Relaxed structures from a DFT study of Mo(N(CH3)2)4 adsorbed on Mo(111)

They can include metastable forms and reference structures, such as a clean host or a free molecule. Learned potentials proposed many of the starting structures, and made any amorphous part.

A slab (C8H24Mo109N4), relaxed in rev-vdW-DF2 with the first 54 atoms held:
145
Lattice="13.3588 0 0 -6.6794 11.5691 0 0 0 27.5" pbc="T T F"
Mo 0 2.571 6
Mo 4.453 2.571 6
Mo 8.906 2.571 6
Mo -2.226 6.427 6
Mo 2.227 6.427 6
Mo 6.679 6.427 6
Mo -4.453 10.284 6
Mo 0 10.284 6
Mo 4.453 10.284 6
Mo 2.227 1.286 6.909
Mo 6.679 1.286 6.909
Mo 11.132 1.286 6.909
Mo 0 5.142 6.909
Mo 4.453 5.142 6.909
Mo 8.906 5.142 6.909
Mo -2.226 8.998 6.909
Mo 2.226 8.998 6.909
Mo 6.679 8.998 6.909
Mo 0 0 7.818
Mo 4.453 0 7.818
Mo 8.906 0 7.818
Mo -2.227 3.856 7.818
Mo 2.226 3.856 7.818
Mo 6.679 3.856 7.818
Mo -4.453 7.713 7.818
Mo 0 7.713 7.818
Mo 4.453 7.713 7.818
Mo 0 2.571 8.727
Mo 4.453 2.571 8.727
Mo 8.906 2.571 8.727
Mo -2.226 6.427 8.727
Mo 2.227 6.427 8.727
Mo 6.679 6.427 8.727
Mo -4.453 10.284 8.727
Mo 0 10.284 8.727
Mo 4.453 10.284 8.727
Mo 2.227 1.286 9.636
Mo 6.679 1.286 9.636
Mo 11.132 1.286 9.636
Mo 0 5.142 9.636
Mo 4.453 5.142 9.636
Mo 8.906 5.142 9.636
Mo -2.226 8.998 9.636
Mo 2.226 8.998 9.636
Mo 6.679 8.998 9.636
Mo 0 0 10.545
Mo 4.453 0 10.545
Mo 8.906 0 10.545
Mo -2.227 3.856 10.545
Mo 2.226 3.856 10.545
Mo 6.679 3.856 10.545
Mo -4.453 7.713 10.545
Mo 0 7.713 10.545
Mo 4.453 7.713 10.545
Mo -4.45 10.287 11.44
Mo 0.002 2.572 11.462
Mo 4.452 2.576 11.466
Mo 8.904 2.572 11.474
Mo -2.221 6.422 11.46
Mo 2.23 6.428 11.462
Mo 6.671 6.424 11.46
Mo 0.003 10.281 11.465
Mo 4.45 10.277 11.462
Mo 2.231 1.285 12.398
Mo 6.676 1.285 12.407
Mo 11.132 1.281 12.404
Mo -0.001 5.143 12.398
Mo 4.452 5.145 12.402
Mo 8.903 5.143 12.404
Mo -2.227 8.997 12.388
Mo 2.225 8.996 12.403
Mo 6.679 8.998 12.381
Mo 8.901 7.717 13.213
Mo -2.227 11.566 13.245
Mo 6.683 11.553 13.231
Mo 2.225 3.845 13.292
Mo -2.222 3.85 13.293
Mo 6.67 3.862 13.291
Mo -0.014 7.718 13.288
Mo 4.472 7.724 13.3
Mo 2.228 11.566 13.291
Mo -4.449 10.282 14.196
Mo 0.006 2.547 14.26
Mo 4.456 2.539 14.283
Mo 8.891 2.583 14.311
Mo -2.251 6.431 14.259
Mo 2.226 6.427 14.279
Mo 6.71 6.45 14.287
Mo -0.021 10.294 14.264
Mo 4.465 10.286 14.281
Mo 2.239 1.251 15.04
Mo 6.659 1.27 15.029
Mo 11.152 1.278 15.02
Mo -0.008 5.137 15.016
Mo 4.454 5.145 15.018
Mo 8.909 5.166 15.026
Mo -2.288 9.012 15.046
Mo 2.221 8.998 15.021
Mo 6.74 9.008 15.075
Mo 8.908 0.007 15.724
Mo 11.136 3.846 15.73
Mo 2.232 3.886 15.734
Mo 6.675 3.867 15.729
Mo 0.013 7.696 15.729
Mo 4.444 7.701 15.742
Mo 6.718 11.494 15.828
Mo -4.456 7.775 15.89
Mo -2.3 11.546 15.899
Mo -4.26 10.13 17.441
H 5.516 10.883 17.369
H 1.889 1.915 17.604
N 0.837 0.1 17.767
H -1.023 8.995 17.761
N -2.128 10.79 17.845
H 4.163 1.324 17.889
H -2.005 7.272 17.868
N -4.05 7.861 17.939
H -0.038 10.467 17.914
H -3.15 5.952 18.12
C 6.219 11.152 18.239
C 1.19 1.422 18.309
H 7.216 7.98 18.346
C -0.972 9.983 18.253
H 0.294 2.061 18.393
C -2.936 7.006 18.385
C 4.592 0.524 18.54
H 7.929 6.364 18.571
C 8.109 7.447 18.703
H 12.342 0.332 18.825
H 5.629 0.815 18.774
H 6.297 10.205 18.793
H 1.696 1.363 19.285
H -0.918 9.834 19.345
H 3.983 0.514 19.46
H -2.786 7.052 19.479
N -4.379 10.196 19.542
H -2.661 8.972 19.709
H 8.241 7.654 19.78
H -6.043 11.431 20.143
C -3.351 9.535 20.328
C -5.24 10.818 20.54
H -2.764 10.274 20.915
H -3.793 8.844 21.075
H -5.706 10.037 21.179
H -4.648 11.458 21.229

A slab (C8H24Mo109N4), relaxed in rev-vdW-DF2 with the first 54 atoms held:
145
Lattice="13.3588 0 0 -6.6794 11.5691 0 0 0 27.5" pbc="T T F"
Mo 0 2.571 6
Mo 4.453 2.571 6
Mo 8.906 2.571 6
Mo -2.226 6.427 6
Mo 2.227 6.427 6
Mo 6.679 6.427 6
Mo -4.453 10.284 6
Mo 0 10.284 6
Mo 4.453 10.284 6
Mo 2.227 1.286 6.909
Mo 6.679 1.286 6.909
Mo 11.132 1.286 6.909
Mo 0 5.142 6.909
Mo 4.453 5.142 6.909
Mo 8.906 5.142 6.909
Mo -2.226 8.998 6.909
Mo 2.226 8.998 6.909
Mo 6.679 8.998 6.909
Mo 0 0 7.818
Mo 4.453 0 7.818
Mo 8.906 0 7.818
Mo -2.227 3.856 7.818
Mo 2.226 3.856 7.818
Mo 6.679 3.856 7.818
Mo -4.453 7.713 7.818
Mo 0 7.713 7.818
Mo 4.453 7.713 7.818
Mo 0 2.571 8.727
Mo 4.453 2.571 8.727
Mo 8.906 2.571 8.727
Mo -2.226 6.427 8.727
Mo 2.227 6.427 8.727
Mo 6.679 6.427 8.727
Mo -4.453 10.284 8.727
Mo 0 10.284 8.727
Mo 4.453 10.284 8.727
Mo 2.227 1.286 9.636
Mo 6.679 1.286 9.636
Mo 11.132 1.286 9.636
Mo 0 5.142 9.636
Mo 4.453 5.142 9.636
Mo 8.906 5.142 9.636
Mo -2.226 8.998 9.636
Mo 2.226 8.998 9.636
Mo 6.679 8.998 9.636
Mo 0 0 10.545
Mo 4.453 0 10.545
Mo 8.906 0 10.545
Mo -2.227 3.856 10.545
Mo 2.226 3.856 10.545
Mo 6.679 3.856 10.545
Mo -4.453 7.713 10.545
Mo 0 7.713 10.545
Mo 4.453 7.713 10.545
Mo -4.451 10.286 11.439
Mo 0.003 2.572 11.462
Mo 4.452 2.576 11.465
Mo 8.904 2.572 11.474
Mo -2.221 6.422 11.461
Mo 2.23 6.428 11.462
Mo 6.671 6.424 11.46
Mo 0.004 10.28 11.464
Mo 4.45 10.277 11.462
Mo 2.23 1.285 12.397
Mo 6.676 1.285 12.406
Mo 11.132 1.282 12.404
Mo -0.001 5.142 12.398
Mo 4.452 5.145 12.402
Mo 8.904 5.143 12.405
Mo -2.227 8.997 12.388
Mo 2.225 8.996 12.403
Mo 6.679 8.998 12.381
Mo 8.901 7.718 13.215
Mo -2.227 11.566 13.238
Mo 6.684 11.554 13.231
Mo -2.222 3.85 13.292
Mo 2.226 3.844 13.293
Mo 6.67 3.862 13.291
Mo -0.014 7.718 13.289
Mo 4.472 7.724 13.3
Mo 2.228 11.566 13.291
Mo -4.45 10.283 14.194
Mo 0.006 2.547 14.262
Mo 4.456 2.54 14.283
Mo 8.891 2.582 14.313
Mo -2.25 6.433 14.258
Mo 2.226 6.427 14.279
Mo 6.712 6.45 14.288
Mo -0.02 10.295 14.264
Mo 4.466 10.287 14.281
Mo 2.243 1.248 15.041
Mo 6.657 1.269 15.03
Mo 11.153 1.277 15.021
Mo -0.007 5.137 15.016
Mo 4.454 5.145 15.017
Mo 8.91 5.165 15.026
Mo -2.287 9.017 15.047
Mo 2.221 8.998 15.022
Mo 6.74 9.011 15.075
Mo 8.908 0.007 15.725
Mo 11.136 3.846 15.729
Mo 2.234 3.885 15.734
Mo 6.675 3.865 15.729
Mo 0.013 7.697 15.729
Mo 4.446 7.702 15.742
Mo 6.719 11.498 15.831
Mo -4.455 7.78 15.889
Mo -2.297 11.548 15.894
Mo -4.261 10.132 17.445
H 5.522 10.873 17.367
H 1.863 1.932 17.606
N 0.839 0.103 17.771
H -1.954 7.302 17.849
H -1.026 9.055 17.779
N -4.008 7.851 17.928
N -2.146 10.843 17.862
H 4.058 1.351 18.002
H -0.056 10.531 17.957
H -3.072 5.955 18.072
C 6.224 11.143 18.239
C 1.175 1.428 18.314
H 7.253 7.918 18.329
C -0.991 10.037 18.279
H 0.271 2.056 18.403
C -2.88 7.008 18.359
H 8.006 6.317 18.55
C 4.553 0.557 18.598
C 8.157 7.404 18.686
H 12.34 0.315 18.828
H 5.592 0.881 18.783
H 6.309 10.193 18.786
H 1.687 1.375 19.288
H -0.952 9.885 19.37
H -2.731 7.035 19.454
N -4.397 10.167 19.544
H 4.01 0.482 19.555
H -2.679 8.943 19.713
H 8.278 7.61 19.764
H -6.049 11.42 20.143
C -3.373 9.502 20.332
C -5.232 10.825 20.541
H -2.789 10.237 20.926
H -3.819 8.808 21.074
H -5.678 10.065 21.218
H -4.626 11.491 21.193

A slab (C8H24Mo109N4), relaxed in rev-vdW-DF2 with the first 54 atoms held:
145
Lattice="13.3588 0 0 -6.6794 11.5691 0 0 0 27.5" pbc="T T F"
Mo 0 2.571 6
Mo 4.453 2.571 6
Mo 8.906 2.571 6
Mo -2.226 6.427 6
Mo 2.227 6.427 6
Mo 6.679 6.427 6
Mo -4.453 10.284 6
Mo 0 10.284 6
Mo 4.453 10.284 6
Mo 2.227 1.286 6.909
Mo 6.679 1.286 6.909
Mo 11.132 1.286 6.909
Mo 0 5.142 6.909
Mo 4.453 5.142 6.909
Mo 8.906 5.142 6.909
Mo -2.226 8.998 6.909
Mo 2.226 8.998 6.909
Mo 6.679 8.998 6.909
Mo 0 0 7.818
Mo 4.453 0 7.818
Mo 8.906 0 7.818
Mo -2.227 3.856 7.818
Mo 2.226 3.856 7.818
Mo 6.679 3.856 7.818
Mo -4.453 7.713 7.818
Mo 0 7.713 7.818
Mo 4.453 7.713 7.818
Mo 0 2.571 8.727
Mo 4.453 2.571 8.727
Mo 8.906 2.571 8.727
Mo -2.226 6.427 8.727
Mo 2.227 6.427 8.727
Mo 6.679 6.427 8.727
Mo -4.453 10.284 8.727
Mo 0 10.284 8.727
Mo 4.453 10.284 8.727
Mo 2.227 1.286 9.636
Mo 6.679 1.286 9.636
Mo 11.132 1.286 9.636
Mo 0 5.142 9.636
Mo 4.453 5.142 9.636
Mo 8.906 5.142 9.636
Mo -2.226 8.998 9.636
Mo 2.226 8.998 9.636
Mo 6.679 8.998 9.636
Mo 0 0 10.545
Mo 4.453 0 10.545
Mo 8.906 0 10.545
Mo -2.227 3.856 10.545
Mo 2.226 3.856 10.545
Mo 6.679 3.856 10.545
Mo -4.453 7.713 10.545
Mo 0 7.713 10.545
Mo 4.453 7.713 10.545
Mo 0.004 2.573 11.471
Mo 4.454 2.571 11.464
Mo 8.904 2.57 11.465
Mo -2.23 6.425 11.464
Mo 2.226 6.429 11.467
Mo 6.681 6.428 11.466
Mo -4.457 10.286 11.457
Mo 0.008 10.285 11.461
Mo 4.453 10.274 11.467
Mo -2.231 8.996 12.337
Mo 2.233 1.289 12.394
Mo 6.676 1.282 12.404
Mo 11.137 1.281 12.396
Mo 4.455 5.145 12.402
Mo 8.902 5.149 12.398
Mo -0.001 5.151 12.401
Mo 2.224 8.991 12.408
Mo 6.685 8.991 12.387
Mo 2.23 3.866 13.293
Mo 6.687 3.85 13.29
Mo 11.128 3.852 13.286
Mo -4.435 7.733 13.278
Mo -0.036 7.731 13.266
Mo 4.456 7.72 13.301
Mo -2.223 11.54 13.256
Mo 2.234 11.564 13.293
Mo 6.677 11.558 13.287
Mo -2.233 6.439 14.22
Mo -4.452 10.279 14.198
Mo 0.003 10.283 14.229
Mo 0.01 2.58 14.275
Mo 4.474 2.55 14.269
Mo 8.911 2.553 14.267
Mo 6.705 6.432 14.275
Mo 2.204 6.454 14.273
Mo 4.468 10.286 14.289
Mo 2.247 1.286 14.997
Mo 6.666 1.262 15.019
Mo 11.152 1.282 15.029
Mo 4.46 5.144 15.015
Mo -0.002 5.162 15.023
Mo 8.914 5.164 15.006
Mo 2.201 8.989 15.027
Mo 6.731 8.972 15.043
Mo -2.231 9.007 15.078
Mo 8.941 0.003 15.738
Mo 6.696 3.847 15.73
Mo 11.108 3.829 15.728
Mo 2.244 3.872 15.728
Mo 4.461 7.712 15.739
Mo 6.674 11.556 15.747
Mo -0.1 7.683 15.916
Mo 8.861 7.78 15.941
Mo -2.31 11.522 15.876
H 9.066 6.197 17.266
H 1.591 0.653 17.496
H -5.224 10.398 17.51
Mo -2.07 9.043 17.639
H 0.38 11.171 17.558
H -2.266 5.662 17.674
H 1.152 7.998 17.665
N -3.265 11.157 17.716
N -0.841 7.196 17.846
H 5.06 0.953 17.877
C -4.698 11.267 17.954
C 8.918 6.784 18.238
N -3.893 8.137 18.209
H -0.669 5.129 18.262
C -1.417 5.942 18.319
C 4.114 0.678 18.414
H 3.499 1.593 18.448
C 0.522 7.363 18.367
H 1.037 6.396 18.469
H 7.835 6.805 18.456
C 0.381 10.809 18.604
N -0.755 9.945 18.825
H 1.339 10.276 18.786
H 9.408 6.122 18.975
H -4.96 11.328 19.027
H 7.04 0.123 19.276
H 0.559 7.914 19.319
H 4.421 0.399 19.437
H -1.771 6.014 19.368
H 7.894 8.911 19.442
C -4.369 8.763 19.46
H -3.881 9.725 19.641
C -0.956 9.668 20.24
H -4.13 8.099 20.312
H -1.699 8.866 20.383
H -0.017 9.345 20.732
H -1.309 10.564 20.788

A slab (C8H24Mo109N4), relaxed in rev-vdW-DF2 with the first 54 atoms held:
145
Lattice="13.3588 0 0 -6.6794 11.5691 0 0 0 27.5" pbc="T T F"
Mo 0 2.571 6
Mo 4.453 2.571 6
Mo 8.906 2.571 6
Mo -2.226 6.427 6
Mo 2.227 6.427 6
Mo 6.679 6.427 6
Mo -4.453 10.284 6
Mo 0 10.284 6
Mo 4.453 10.284 6
Mo 2.227 1.286 6.909
Mo 6.679 1.286 6.909
Mo 11.132 1.286 6.909
Mo 0 5.142 6.909
Mo 4.453 5.142 6.909
Mo 8.906 5.142 6.909
Mo -2.226 8.998 6.909
Mo 2.226 8.998 6.909
Mo 6.679 8.998 6.909
Mo 0 0 7.818
Mo 4.453 0 7.818
Mo 8.906 0 7.818
Mo -2.227 3.856 7.818
Mo 2.226 3.856 7.818
Mo 6.679 3.856 7.818
Mo -4.453 7.713 7.818
Mo 0 7.713 7.818
Mo 4.453 7.713 7.818
Mo 0 2.571 8.727
Mo 4.453 2.571 8.727
Mo 8.906 2.571 8.727
Mo -2.226 6.427 8.727
Mo 2.227 6.427 8.727
Mo 6.679 6.427 8.727
Mo -4.453 10.284 8.727
Mo 0 10.284 8.727
Mo 4.453 10.284 8.727
Mo 2.227 1.286 9.636
Mo 6.679 1.286 9.636
Mo 11.132 1.286 9.636
Mo 0 5.142 9.636
Mo 4.453 5.142 9.636
Mo 8.906 5.142 9.636
Mo -2.226 8.998 9.636
Mo 2.226 8.998 9.636
Mo 6.679 8.998 9.636
Mo 0 0 10.545
Mo 4.453 0 10.545
Mo 8.906 0 10.545
Mo -2.227 3.856 10.545
Mo 2.226 3.856 10.545
Mo 6.679 3.856 10.545
Mo -4.453 7.713 10.545
Mo 0 7.713 10.545
Mo 4.453 7.713 10.545
Mo 0.004 2.573 11.472
Mo 4.454 2.571 11.463
Mo 8.903 2.569 11.465
Mo -2.23 6.424 11.463
Mo 2.227 6.429 11.467
Mo 6.681 6.428 11.466
Mo -4.456 10.286 11.456
Mo 0.008 10.285 11.46
Mo 4.453 10.275 11.468
Mo -2.23 8.996 12.339
Mo 2.233 1.29 12.394
Mo 6.675 1.282 12.401
Mo 11.137 1.282 12.397
Mo 4.455 5.146 12.402
Mo 8.902 5.148 12.397
Mo -0.001 5.151 12.401
Mo 2.224 8.99 12.408
Mo 6.686 8.992 12.387
Mo 6.688 3.85 13.291
Mo 2.23 3.867 13.294
Mo 11.127 3.851 13.287
Mo -4.436 7.733 13.275
Mo -0.035 7.73 13.267
Mo 4.458 7.72 13.303
Mo -2.222 11.54 13.255
Mo 2.233 11.566 13.293
Mo 6.678 11.559 13.287
Mo -2.236 6.441 14.215
Mo -4.448 10.28 14.194
Mo 0.005 10.282 14.223
Mo 0.01 2.582 14.274
Mo 4.473 2.554 14.271
Mo 8.909 2.552 14.269
Mo 6.707 6.434 14.273
Mo 2.204 6.452 14.273
Mo 4.47 10.287 14.289
Mo 2.251 1.288 14.997
Mo 6.656 1.258 15.023
Mo 11.153 1.281 15.031
Mo 4.462 5.146 15.015
Mo -0.002 5.161 15.023
Mo 8.913 5.166 15.005
Mo 2.201 8.986 15.024
Mo 6.735 8.973 15.044
Mo -2.229 9.003 15.089
Mo 8.935 0.013 15.739
Mo 6.697 3.845 15.731
Mo 11.105 3.829 15.729
Mo 2.245 3.873 15.731
Mo 4.459 7.711 15.739
Mo 6.682 11.556 15.749
Mo -0.105 7.684 15.913
Mo -4.493 7.788 15.948
Mo -2.294 11.536 15.863
H 8.962 6.208 17.263
H -5.208 10.439 17.418
H 0.86 10.399 17.399
H 1.599 0.701 17.467
H -2.34 5.705 17.61
Mo -2.098 9.082 17.643
H 1.131 7.96 17.749
N -3.257 11.206 17.731
N -0.877 7.196 17.824
C -4.704 11.3 17.905
H -0.762 5.121 18.213
C 8.858 6.803 18.238
N -3.933 8.149 18.19
H 5.1 0.814 18.336
C -1.492 5.952 18.271
H 3.529 1.654 18.421
C 0.464 7.333 18.411
H 0.955 6.353 18.514
H 7.784 6.838 18.488
C 0.582 10.598 18.455
H 7.216 0.128 18.603
C 4.032 0.682 18.579
N -0.684 9.96 18.736
H 9.365 6.135 18.957
H -5.01 11.329 18.968
H 1.386 10.206 19.111
H -1.856 6.018 19.317
H 0.46 7.856 19.381
C -4.412 8.794 19.433
H 7.851 8.937 19.41
H -3.932 9.762 19.597
H 3.955 0.427 19.654
C -0.942 9.933 20.169
H -4.172 8.145 20.296
H -1.882 9.406 20.395
H -1.008 10.953 20.593
H -0.128 9.413 20.712
